Relaxed surfaces of Ga5SnSb3Te (P1)

Miller indices refer to the conventional cell with roughly a = 6.1 Å, b = 7.5 Å, c = 7.5 Å, alpha = 80.2°, beta = 65.9°, gamma = 65.9°. A slab's termination, or an adsorbate's site, needn't be the most stable one. Unless it was free, the lattice is the bulk crystal's, which may come from another functional.

A (203) slab (25 Ga, 15 Sb, 5 Sn and 5 Te atoms), relaxed in r2SCAN+rVV10 with the first 10 atoms held:
50
Lattice="7.518 0 0 -2.5435 17.6977 0 0 0 23.0979" pbc="T T F"
Ga 2.512 3.536 11.477
Sb -0.035 7.936 11.54
Ga 2.497 14.229 11.549
Sn 4.977 15.011 11.54
Sb 2.523 0.893 11.588
Sb 5.009 4.406 11.562
Ga 4.982 7.06 11.589
Ga -0.1 10.577 11.574
Te 2.475 11.49 11.58
Ga -2.488 17.616 11.621
Sn 2.738 11.307 6.686
Sb 5.178 4.258 6.941
Sb 2.752 0.763 7.009
Sb 5.122 14.888 6.953
Te -0.008 7.915 7.182
Ga 2.806 13.801 7.634
Ga 2.851 3.305 7.728
Ga 0.436 10.534 7.732
Ga -2.068 17.348 7.714
Ga 5.211 6.729 7.797
Ga 3.681 10.691 9.128
Ga 6.233 3.627 9.325
Ga -1.351 14.213 9.344
Te 6.26 0.875 9.398
Sn 1.203 4.415 9.386
Ga 1.255 7.017 9.417
Sb 3.696 8.033 9.438
Sb -1.312 11.54 9.419
Sb 1.199 14.982 9.366
Ga 1.129 17.633 9.367
Sb 6.192 0.893 13.665
Sn 3.711 7.926 13.71
Ga -1.292 14.171 13.671
Sb 1.175 15.109 13.694
Ga 6.188 3.543 13.796
Te 1.263 4.41 13.759
Ga 1.217 7.168 13.787
Sb -1.28 11.526 13.776
Ga 3.631 0.093 13.909
Ga 3.762 10.532 13.868
Ga 2.726 13.837 15.319
Ga 5.356 6.867 15.402
Ga 0.37 10.293 15.412
Ga -2.114 17.641 15.389
Ga 2.956 3.129 15.516
Te 5.019 14.989 15.975
Sb 5.24 4.336 16.131
Sb 0.174 7.783 16.171
Sb 2.659 11.389 16.162
Sn 2.757 0.634 16.427

A (03-1) slab (25 Ga, 15 Sb, 5 Sn and 5 Te atoms), relaxed in r2SCAN+rVV10 with the first 10 atoms held:
50
Lattice="6.1347 0 0 -0.0261 21.6866 0 0 0 23.0815" pbc="T T F"
Sb 4.653 2.114 11.526
Sb 4.687 6.456 11.529
Ga -0.004 8.673 11.477
Sn 4.616 10.792 11.523
Ga 0.065 12.862 11.514
Te 4.648 15.125 11.547
Ga 0.082 17.37 11.507
Sb 4.602 19.474 11.537
Ga 0.06 4.275 11.559
Ga -0.01 21.632 11.605
Sn 4.278 2.121 6.693
Sb 4.406 10.825 6.898
Sb 4.448 15.105 6.903
Sb 4.434 19.434 6.949
Te 4.572 6.466 7.169
Ga 5.642 0.005 7.589
Ga 5.761 4.057 7.715
Ga 5.746 12.982 7.677
Ga 5.758 17.261 7.678
Ga 5.751 8.777 7.763
Ga 3.294 2.137 9.213
Ga 3.105 15.181 9.204
Ga 3.196 10.812 9.313
Ga 3.163 19.387 9.287
Sb 1.626 4.246 9.397
Ga 3.082 6.441 9.418
Sb 1.641 8.647 9.392
Sb 1.63 12.967 9.36
Sn 1.588 17.3 9.362
Te 1.568 21.641 9.372
Ga 3.085 2.118 13.677
Sn 1.642 4.284 13.662
Ga 3.197 6.374 13.749
Te 1.609 8.622 13.692
Ga 3.223 10.875 13.735
Sb 1.604 12.983 13.678
Sb 1.577 17.343 13.716
Sb 1.62 21.59 13.692
Ga 3.091 15.172 13.854
Ga 3.243 19.456 13.865
Ga 5.817 4.388 15.328
Ga 5.719 13.003 15.333
Ga 5.66 8.61 15.392
Ga 5.706 17.438 15.441
Ga 5.735 21.391 15.396
Te 4.572 2.113 15.935
Sb 4.4 6.451 16.145
Sb 4.447 10.815 16.116
Sb 4.482 15.161 16.103
Sn 4.245 19.454 16.393

A (2-10) slab (25 Ga, 15 Sb, 5 Sn and 5 Te atoms), relaxed in r2SCAN+rVV10 with the first 10 atoms held:
50
Lattice="7.5108 0 0 -2.4576 17.7057 0 0 0 23.0558" pbc="T T F"
Ga 3.938 0.014 11.479
Sb 3.868 2.666 11.546
Ga 6.381 3.51 11.534
Sb 6.349 6.16 11.504
Sn 1.356 9.715 11.496
Ga 3.796 10.625 11.482
Sb 3.882 13.269 11.515
Ga -1.115 14.068 11.526
Te -1.104 16.799 11.532
Ga 1.312 7.116 11.577
Sn 6.086 6.334 6.69
Sb 3.634 2.784 6.933
Sb 1.254 9.873 6.868
Sb -1.314 16.983 6.895
Te 3.842 13.282 7.124
Ga 3.48 0.255 7.65
Ga 5.974 3.843 7.599
Ga 0.868 7.328 7.603
Ga -1.371 14.527 7.738
Ga 3.535 10.703 7.776
Ga 0.039 0.023 9.227
Ga 5.292 6.985 9.176
Sb 0.092 2.673 9.327
Ga 2.63 3.432 9.293
Ga 0.223 10.519 9.269
Sb 0.161 13.185 9.346
Sn 2.647 16.807 9.307
Te 2.635 6.184 9.382
Sb 5.214 9.662 9.447
Ga 2.606 14.21 9.389
Sn 0.144 2.574 13.632
Sb 2.7 16.686 13.631
Ga 2.558 3.535 13.672
Sb 2.622 6.179 13.69
Ga 5.145 7.022 13.725
Te 5.104 9.753 13.716
Ga 0.219 10.596 13.698
Sb 0.163 13.27 13.698
Ga 2.744 14 13.863
Ga -2.362 17.69 13.86
Ga 3.515 0.12 15.273
Ga 6.155 3.838 15.298
Ga 0.944 7.343 15.357
Ga -1.519 14.345 15.423
Ga 3.42 11.032 15.493
Te 3.809 2.693 15.94
Sb 6.125 6.342 16.114
Sb 1.122 9.839 16.102
Sb -1.212 16.892 16.122
Sn 3.66 13.515 16.367

A (232) slab (25 Ga, 15 Sb, 5 Sn and 5 Te atoms), relaxed in r2SCAN+rVV10 with the first 10 atoms held:
50
Lattice="7.5042 0 0 -2.476 17.7079 0 0 0 23.1024" pbc="T T F"
Sb 6.302 0.821 11.516
Sn 1.305 4.371 11.53
Ga 1.313 6.978 11.543
Sb 3.804 7.895 11.548
Te -1.191 11.414 11.546
Ga -1.23 14.161 11.512
Ga 1.356 17.593 11.482
Ga 6.368 3.463 11.62
Ga 3.717 10.539 11.555
Sb 1.294 14.954 11.572
Sn 4.056 7.659 6.692
Sb 6.418 0.702 6.927
Sb 1.43 4.279 6.935
Sb -0.959 11.293 6.935
Te 1.389 14.902 7.13
Ga 4.22 10.158 7.602
Ga 6.692 3.191 7.709
Ga 1.719 6.845 7.654
Ga -0.976 13.762 7.737
Ga 1.659 17.469 7.768
Ga 4.912 7.19 9.195
Ga 0.108 10.489 9.231
Ga 2.407 3.549 9.304
Sb 2.592 11.417 9.298
Ga 5.009 17.642 9.292
Sb 2.471 0.883 9.414
Te 5.018 4.375 9.417
Sb 0.003 7.852 9.413
Ga 2.604 14.062 9.435
Sn 5.015 15.036 9.373
Sn 2.488 11.549 13.647
Te 2.549 0.782 13.702
Ga 2.487 3.545 13.727
Ga 5.082 6.926 13.656
Sb 0.012 7.96 13.668
Sb 5.02 15.021 13.701
Sb 5.047 4.289 13.762
Ga 2.51 14.157 13.819
Ga 0.066 10.606 13.888
Ga 4.907 17.701 13.861
Ga 1.569 6.659 15.297
Ga 4.125 10.468 15.317
Ga -0.892 13.834 15.388
Ga 6.704 3.118 15.482
Ga 1.825 17.344 15.479
Te 3.892 7.84 15.921
Sb 1.534 4.21 16.158
Sb -1.074 11.318 16.189
Sb 1.396 14.84 16.153
Sn 6.615 0.618 16.366
